Relaxed structures from a DFT study of these cases:
- the reaction O-H* + MoF6 → O-MoF5* + HF at a full inhibitor layer of (dimethylamino)trimethylsilane (bound by SiMe3(NMe2) + H* → SiC3H9* + C2H7N; 2.8 per nm²), less one molecule per cell, on amorphous SiO2 with 4.1 OH per nm²
- the reaction MoF6 → MoF5* + F* at a full inhibitor layer of (dimethylamino)trimethylsilane (bound by SiMe3(NMe2) + H* → SiC3H9* + C2H7N; 2.8 per nm²), less one molecule per cell, on amorphous SiO2 with 4.1 OH per nm²
- MoF6 adsorbed on a full inhibitor layer of (dimethylamino)trimethylsilane (bound by SiMe3(NMe2) + H* → SiC3H9* + C2H7N; 2.8 per nm²), less one molecule per cell, on amorphous SiO2 with 4.1 OH per nm²
- the reaction O-[C3H9Si]* + MoF6 → O-MoF5* + [C3H9Si]F at a full inhibitor layer of (dimethylamino)trimethylsilane (bound by SiMe3(NMe2) + H* → SiC3H9* + C2H7N; 2.8 per nm²), less one molecule per cell, on amorphous SiO2 with 4.1 OH per nm²
- the reaction MoF6 → MoF5* + F* at a full inhibitor layer of (dimethylamino)trimethylsilane (bound by SiMe3(NMe2) + H* → SiC3H9* + C2H7N; 2.8 per nm²) on amorphous SiO2 with 4.1 OH per nm²
- the reaction O-[C3H9Si]* + MoF6 → O-MoF5* + [C3H9Si]F at a full inhibitor layer of (dimethylamino)trimethylsilane (bound by SiMe3(NMe2) + H* → SiC3H9* + C2H7N; 2.8 per nm²) on amorphous SiO2 with 4.1 OH per nm²
- MoF6 adsorbed on a full inhibitor layer of (dimethylamino)trimethylsilane (bound by SiMe3(NMe2) + H* → SiC3H9* + C2H7N; 2.8 per nm²) on amorphous SiO2 with 4.1 OH per nm²
- the reaction O-H* + MoF6 → O-MoF5* + HF at a full inhibitor layer of (dimethylamino)trimethylsilane (bound by SiMe3(NMe2) + H* → SiC3H9* + C2H7N; 2.8 per nm²) on amorphous SiO2 with 4.1 OH per nm²

They can include metastable forms and reference structures, such as a clean host or a free molecule. Learned potentials proposed many of the starting structures, and made any amorphous part.

A slab (C9H36O60Si32), relaxed in r2SCAN+rVV10 with the first 34 atoms held:
137
Lattice="12.0481 0 0 -0.1842 12.0409 0 0 0 27.5" pbc="T T F"
H 6.495 8.504 6
H 1.397 2.37 6.221
H 5.891 4.253 6.189
H 11.44 11.547 6.235
O 0.269 11.591 6.618
O 0.771 2.226 6.933
O 8.161 3.645 7.092
H 10.633 4.226 7.212
Si 6.606 3.958 7.436
Si 6.571 8.685 7.449
Si 0.771 0.764 7.654
O 7.192 10.182 7.743
H 2.94 4.14 7.884
Si 9.444 3.98 8.027
O 5.941 2.668 8.148
O 7.549 7.546 8.092
O 5.076 8.57 8.086
O 2.237 0.405 8.21
O 6.488 5.182 8.481
O 9.145 0.083 8.704
O 11.695 0.874 8.784
O 9.067 5.368 8.81
O 3.884 10.753 8.875
O 9.703 2.679 8.951
Si 7.654 6.183 8.968
Si 7.948 10.878 9
Si 3.326 0.06 9.347
Si 10.2 1.178 9.301
Si 4.285 9.267 9.312
O 8.806 9.659 9.647
O 2.968 8.441 9.835
O 6.863 11.426 10.101
O 5.329 9.28 10.562
O 2.308 11.819 10.685
Si 3.025 4.303 9.328
O 3.056 5.898 9.45
O 4.474 1.159 9.663
Si 5.363 2.511 9.658
O 4.383 3.736 9.996
O 1.805 3.621 10.152
O 7.311 6.461 10.519
Si 2.867 7.019 10.568
O 6.562 2.628 10.756
O 10.329 1.073 10.904
O 1.417 6.766 11.249
Si 9.2 9.483 11.219
O 10.674 10.036 11.513
O 11.748 3.243 11.553
O 4.137 7.039 11.588
Si 1.318 3.321 11.67
O 9.018 7.967 11.725
Si 7.099 11.476 11.715
O 9.064 3.163 11.813
Si 10.48 2.323 11.92
Si 4.976 8.405 11.925
Si 7.595 2.442 11.983
Si 7.671 7.093 11.958
Si 1.993 0.291 12.131
O 7.915 0.868 12.081
O 8.173 10.357 12.093
O 1.985 1.928 12.202
O 0.3 11.847 12.373
O 6.413 7.97 12.52
O 1.702 4.581 12.648
Si 1.178 6.133 12.729
O 5.862 11.269 12.736
Si 11.367 10.657 12.837
O 3.99 9.258 12.877
O 7.978 5.95 13.039
O 11.715 6.145 13.316
O 2.729 11.614 13.258
O 10.708 1.849 13.433
O 7.061 2.882 13.446
O 0.176 9.416 13.426
H 9.386 3.845 13.602
O 1.927 7.23 13.682
O 10.286 11.325 13.863
Si 3.356 10.283 13.959
Si 1.124 8.492 14.365
Si 5.919 11.353 14.384
Si 10.193 0.763 14.527
O 9.403 4.253 14.478
Si 8.618 5.689 14.501
H 4.128 3.433 14.683
O 6.098 0.867 14.801
Si 7.251 1.995 14.821
O 8.663 1.195 14.869
H 5.031 4.933 14.943
Si 11.307 6.486 14.885
O 9.726 6.828 14.851
O 2.272 9.5 14.887
O 4.524 10.761 14.948
H 2.039 1.502 15.02
H 0.952 2.897 15.021
O 7.152 10.544 14.994
C 4.444 4.157 15.439
O 0.115 7.773 15.414
C 1.474 2.182 15.662
H 11.162 4.462 15.665
O 7.522 5.656 15.676
H 9.647 9.075 15.687
H 3.542 4.63 15.837
O 11.009 0.866 15.888
O 11.682 5.25 15.863
H 7.368 4.741 15.967
O 6.94 2.94 16.097
H 2.196 2.751 16.248
H 6.634 7.748 16.289
Si 7.548 10.045 16.544
C 9.358 9.648 16.567
H 9.967 10.554 16.599
H 1.146 11.07 16.592
H 4.371 1.107 16.804
Si 0.298 1.27 16.776
Si 5.446 3.362 16.792
H 5.418 8.874 16.911
C 6.472 8.591 16.962
H 9.606 9.048 17.446
C 0.87 11.738 17.412
H 7.916 0.308 17.474
C 4.61 1.878 17.537
C 7.179 11.44 17.723
H 6.113 11.676 17.726
H 11.424 3.321 17.841
H 6.193 5.524 17.787
H 3.678 2.202 18.009
H 6.678 8.242 17.978
H 1.78 11.947 17.98
H 0.183 11.196 18.067
C 11.773 2.344 18.182
C 5.846 4.559 18.156
H 5.232 1.439 18.32
H 10.958 1.864 18.73
H 7.454 11.152 18.742
H 6.609 4.151 18.823
H 4.947 4.736 18.754
H 0.541 2.519 18.888

A slab (C9H36O60Si32), relaxed in r2SCAN+rVV10 with the first 34 atoms held:
137
Lattice="12.0481 0 0 -0.1842 12.0409 0 0 0 27.5" pbc="T T F"
H 6.495 8.504 6
H 1.397 2.37 6.221
H 5.891 4.253 6.189
H 11.44 11.547 6.235
O 0.269 11.591 6.618
O 0.771 2.226 6.933
O 8.161 3.645 7.092
H 10.633 4.226 7.212
Si 6.606 3.958 7.436
Si 6.571 8.685 7.449
Si 0.771 0.764 7.654
O 7.192 10.182 7.743
H 2.94 4.14 7.884
Si 9.444 3.98 8.027
O 5.941 2.668 8.148
O 7.549 7.546 8.092
O 5.076 8.57 8.086
O 2.237 0.405 8.21
O 6.488 5.182 8.481
O 9.145 0.083 8.704
O 11.695 0.874 8.784
O 9.067 5.368 8.81
O 3.884 10.753 8.875
O 9.703 2.679 8.951
Si 7.654 6.183 8.968
Si 7.948 10.878 9
Si 3.326 0.06 9.347
Si 10.2 1.178 9.301
Si 4.285 9.267 9.312
O 8.806 9.659 9.647
O 2.968 8.441 9.835
O 6.863 11.426 10.101
O 5.329 9.28 10.562
O 2.308 11.819 10.685
Si 3.026 4.304 9.328
O 3.054 5.899 9.45
O 4.473 1.161 9.661
Si 5.362 2.511 9.658
O 4.385 3.74 9.994
O 1.809 3.619 10.154
O 7.311 6.46 10.519
Si 2.865 7.019 10.568
O 6.555 2.622 10.762
O 10.323 1.07 10.903
O 1.412 6.77 11.245
Si 9.198 9.483 11.221
O 11.742 3.244 11.531
O 10.666 10.044 11.527
O 4.136 7.037 11.587
Si 1.311 3.322 11.668
O 9.017 7.966 11.724
Si 7.098 11.474 11.714
O 9.056 3.168 11.79
Si 10.472 2.331 11.904
Si 4.975 8.404 11.924
Si 7.595 2.439 11.982
Si 7.671 7.089 11.959
Si 1.988 0.293 12.131
O 7.914 0.865 12.09
O 8.17 10.356 12.095
O 1.978 1.931 12.208
O 0.291 11.857 12.361
O 6.412 7.966 12.52
O 1.68 4.585 12.647
Si 1.158 6.139 12.722
O 5.855 11.261 12.725
Si 11.365 10.67 12.845
O 3.989 9.256 12.877
O 7.98 5.943 13.037
O 11.688 6.165 13.294
O 2.716 11.606 13.257
O 10.691 1.872 13.42
O 0.179 9.432 13.428
O 7.08 2.877 13.453
H 9.391 3.832 13.615
O 1.908 7.228 13.681
O 10.3 11.347 13.886
Si 3.347 10.278 13.957
Si 1.113 8.494 14.367
Si 5.917 11.338 14.372
Si 10.223 0.794 14.538
H 4.128 3.008 14.524
O 9.388 4.237 14.491
Si 8.599 5.67 14.507
H 4.767 4.647 14.713
O 6.127 0.85 14.787
Si 7.268 1.989 14.827
O 8.692 1.21 14.921
Si 11.294 6.485 14.872
O 9.707 6.806 14.87
O 2.274 9.489 14.889
O 4.516 10.767 14.943
O 7.139 10.513 14.983
C 4.293 3.816 15.242
O 0.088 7.782 15.405
H 3.313 4.16 15.585
H 11.233 4.434 15.617
O 7.481 5.635 15.661
O 11.124 0.959 15.834
O 11.711 5.247 15.827
H 9.577 8.921 15.831
H 7.305 4.724 15.953
O 6.893 2.93 16.093
H 6.546 7.731 16.169
Si 7.482 10.001 16.539
H 9.892 10.534 16.462
H 1.554 11.585 16.497
C 9.295 9.632 16.605
H 1.462 2.661 16.679
Si 5.328 3.259 16.685
H 4.449 0.931 16.832
C 6.416 8.526 16.904
H 5.363 8.817 16.915
H 0.266 10.552 17.121
Si 11.883 0.903 17.3
C 0.805 11.488 17.286
H 7.692 0.277 17.483
C 4.593 1.77 17.514
C 0.771 2.494 17.508
H 5.822 5.561 17.512
H 0.11 3.361 17.568
H 9.569 9.2 17.572
C 7.027 11.366 17.724
H 5.947 11.519 17.723
H 3.614 2.053 17.909
C 5.531 4.606 17.949
H 6.658 8.103 17.883
H 1.341 11.397 18.235
H 5.203 1.438 18.356
H 1.356 2.47 18.432
H 9.843 1.534 18.54
H 4.578 4.751 18.465
C 10.589 0.739 18.626
H 9.884 11.823 18.572
H 6.273 4.332 18.702
H 7.317 11.098 18.743
H 11.044 0.815 19.617

A slab (C9F6H36MoO60Si32), relaxed in r2SCAN+rVV10 with the first 34 atoms held:
144
Lattice="12.0481 0 0 -0.1842 12.0409 0 0 0 27.5" pbc="T T F"
H 6.495 8.504 6
H 1.397 2.37 6.221
H 5.891 4.253 6.189
H 11.44 11.547 6.235
O 0.269 11.591 6.618
O 0.771 2.226 6.933
O 8.161 3.645 7.092
H 10.633 4.226 7.212
Si 6.606 3.958 7.436
Si 6.571 8.685 7.449
Si 0.771 0.764 7.654
O 7.192 10.182 7.743
H 2.94 4.14 7.884
Si 9.444 3.98 8.027
O 5.941 2.668 8.148
O 7.549 7.546 8.092
O 5.076 8.57 8.086
O 2.237 0.405 8.21
O 6.488 5.182 8.481
O 9.145 0.083 8.704
O 11.695 0.874 8.784
O 9.067 5.368 8.81
O 3.884 10.753 8.875
O 9.703 2.679 8.951
Si 7.654 6.183 8.968
Si 7.948 10.878 9
Si 3.326 0.06 9.347
Si 10.2 1.178 9.301
Si 4.285 9.267 9.312
O 8.806 9.659 9.647
O 2.968 8.441 9.835
O 6.863 11.426 10.101
O 5.329 9.28 10.562
O 2.308 11.819 10.685
Si 3.011 4.302 9.331
O 3.019 5.894 9.486
O 4.478 1.161 9.667
Si 5.363 2.518 9.666
O 4.375 3.741 9.992
O 1.792 3.595 10.139
O 7.281 6.479 10.501
Si 2.847 7.03 10.592
O 6.544 2.66 10.798
O 10.323 1.059 10.9
Si 9.196 9.48 11.216
O 1.4 6.796 11.291
O 10.684 9.997 11.487
O 11.738 3.219 11.559
O 4.121 7.056 11.608
Si 1.306 3.306 11.658
O 9.011 7.965 11.712
Si 7.103 11.484 11.722
O 9.082 3.156 11.842
Si 10.484 2.287 11.936
Si 7.667 7.089 11.937
Si 4.983 8.408 11.931
O 7.937 0.877 12.039
Si 7.609 2.445 11.996
Si 1.976 0.29 12.118
O 8.177 10.364 12.099
O 1.983 1.923 12.199
O 0.276 11.849 12.302
O 6.419 7.961 12.523
O 1.678 4.57 12.626
Si 1.149 6.113 12.75
Si 11.44 10.593 12.781
O 5.895 11.348 12.797
O 8.012 5.904 12.949
O 4.041 9.291 12.898
O 11.684 6.13 13.343
O 0.338 9.379 13.275
O 2.668 11.591 13.255
O 10.737 1.762 13.429
O 7.135 2.818 13.515
H 9.362 3.896 13.61
O 1.931 7.147 13.741
O 10.411 11.194 13.893
Si 3.342 10.292 13.961
Si 1.152 8.462 14.34
Si 10.309 0.636 14.523
H 5.152 4.187 14.508
O 9.343 4.284 14.495
H 3.395 4.368 14.46
Si 8.54 5.71 14.465
Si 5.891 11.39 14.45
H 4.43 5.787 14.659
O 8.738 0.955 14.786
Si 7.424 1.879 14.82
H 1.985 2.138 14.845
H 0.441 2.986 14.827
C 4.309 4.736 14.932
Si 11.252 6.526 14.898
O 9.658 6.825 14.874
O 2.315 9.436 14.885
O 6.167 0.894 14.954
O 4.447 10.883 14.955
O 7.015 10.471 15.111
O 0.036 7.863 15.347
O 7.23 5.783 15.371
C 1.207 2.565 15.482
H 5.94 7.734 15.671
H 1.421 11.309 15.831
O 11.092 0.801 15.896
H 1.643 3.396 16.035
H 11.142 4.585 15.97
O 11.674 5.389 15.96
O 7.523 2.778 16.216
H 7.174 5.68 16.325
H 9.161 8.727 16.291
H 3.869 2.08 16.384
Si 0.462 1.29 16.625
C 5.794 8.331 16.571
H 4.764 8.697 16.582
Si 6.96 9.779 16.645
Si 4.187 4.52 16.768
C 1.326 11.815 16.789
F 10.012 3.298 16.906
H 2.518 0.008 17.141
H 1.884 5.399 17.108
C 8.716 9.36 17.059
H 9.312 10.274 17.132
C 4.037 2.72 17.252
H 3.105 6.657 17.283
F 5.587 5.024 17.434
H 5.918 7.667 17.431
C 2.88 5.61 17.505
H 0.88 11.104 17.489
H 5.233 11.307 17.562
H 4.952 2.38 17.737
Mo 8.416 3.017 17.805
F 8.23 4.852 17.829
C 6.246 11.013 17.849
F 8.813 1.222 17.86
H 6.854 11.912 17.943
H 3.219 2.558 17.957
H 8.789 8.835 18.015
C 0.136 1.954 18.331
H 11.916 3.01 18.355
H 2.838 5.5 18.592
H 11.392 1.39 18.829
F 6.914 2.801 18.825
H 6.183 10.556 18.841
H 1.042 1.827 18.93
F 9.385 3.142 19.369

A slab (C6F5H27MoO60Si31), relaxed in r2SCAN+rVV10 with the first 34 atoms held:
130
Lattice="12.0481 0 0 -0.1842 12.0409 0 0 0 27.5" pbc="T T F"
H 6.495 8.504 6
H 1.397 2.37 6.221
H 5.891 4.253 6.189
H 11.44 11.547 6.235
O 0.269 11.591 6.618
O 0.771 2.226 6.933
O 8.161 3.645 7.092
H 10.633 4.226 7.212
Si 6.606 3.958 7.436
Si 6.571 8.685 7.449
Si 0.771 0.764 7.654
O 7.192 10.182 7.743
H 2.94 4.14 7.884
Si 9.444 3.98 8.027
O 5.941 2.668 8.148
O 7.549 7.546 8.092
O 5.076 8.57 8.086
O 2.237 0.405 8.21
O 6.488 5.182 8.481
O 9.145 0.083 8.704
O 11.695 0.874 8.784
O 9.067 5.368 8.81
O 3.884 10.753 8.875
O 9.703 2.679 8.951
Si 7.654 6.183 8.968
Si 7.948 10.878 9
Si 3.326 0.06 9.347
Si 10.2 1.178 9.301
Si 4.285 9.267 9.312
O 8.806 9.659 9.647
O 2.968 8.441 9.835
O 6.863 11.426 10.101
O 5.329 9.28 10.562
O 2.308 11.819 10.685
Si 3.022 4.305 9.329
O 3.04 5.899 9.465
O 4.475 1.161 9.664
Si 5.362 2.515 9.66
O 4.384 3.743 9.992
O 1.807 3.61 10.147
O 7.294 6.469 10.507
Si 2.855 7.025 10.579
O 6.554 2.64 10.771
O 10.327 1.071 10.902
Si 9.187 9.483 11.222
O 1.405 6.779 11.266
O 11.741 3.246 11.53
O 10.661 10.03 11.516
O 4.126 7.048 11.598
Si 1.31 3.317 11.663
O 9.012 7.965 11.72
Si 7.094 11.484 11.719
O 9.071 3.167 11.82
Si 10.484 2.321 11.915
Si 7.673 7.08 11.946
Si 4.981 8.403 11.93
Si 7.606 2.443 11.978
Si 1.983 0.29 12.124
O 7.934 0.872 12.059
O 8.154 10.353 12.1
O 1.972 1.924 12.2
O 0.288 11.843 12.334
O 6.417 7.95 12.522
O 1.681 4.576 12.641
Si 1.153 6.124 12.736
Si 11.4 10.629 12.821
O 5.865 11.336 12.765
O 4.024 9.27 12.901
O 8.024 5.9 12.97
O 11.683 6.141 13.318
O 2.697 11.595 13.25
O 10.737 1.837 13.421
O 0.236 9.389 13.362
O 7.096 2.842 13.473
H 9.363 3.848 13.678
O 1.918 7.19 13.707
O 10.369 11.283 13.904
Si 3.342 10.284 13.966
Si 1.125 8.47 14.362
Si 5.895 11.379 14.416
Si 10.299 0.735 14.531
Si 8.539 5.698 14.488
O 9.286 4.239 14.558
O 8.737 1.082 14.837
Si 7.368 1.922 14.792
O 6.152 0.883 14.903
Si 11.278 6.475 14.893
O 9.684 6.781 14.901
O 2.276 9.475 14.89
H 2.094 1.414 14.967
O 7.083 10.506 15.026
O 4.478 10.828 14.957
H 1.264 2.958 15.218
O 7.237 5.809 15.418
O 0.067 7.791 15.388
C 1.683 2.085 15.724
H 11.107 4.491 15.799
O 11.121 0.923 15.873
O 11.691 5.255 15.87
H 6.09 7.842 15.864
H 9.435 8.903 15.934
O 7.29 2.867 16.15
H 2.521 2.436 16.332
H 7.292 6.039 16.348
Si 7.272 9.907 16.582
H 1.11 10.969 16.601
Si 0.421 1.238 16.797
C 6.108 8.465 16.759
C 9.072 9.507 16.765
H 9.658 10.429 16.791
H 5.094 8.837 16.922
F 9.025 4.471 17.38
C 0.863 11.645 17.422
H 6.36 7.835 17.618
H 5.764 11.592 17.622
H 9.272 8.962 17.691
H 7.65 0.024 17.77
C 6.776 11.222 17.801
F 8.879 1.904 17.923
Mo 7.676 3.299 17.88
H 11.56 3.29 17.872
F 6.573 4.782 17.943
H 1.769 11.778 18.019
H 0.119 11.15 18.051
C 11.969 2.335 18.208
F 6.29 2.279 18.515
H 11.226 1.854 18.845
H 0.795 2.559 18.824
H 6.801 10.82 18.817
F 8.17 3.584 19.634
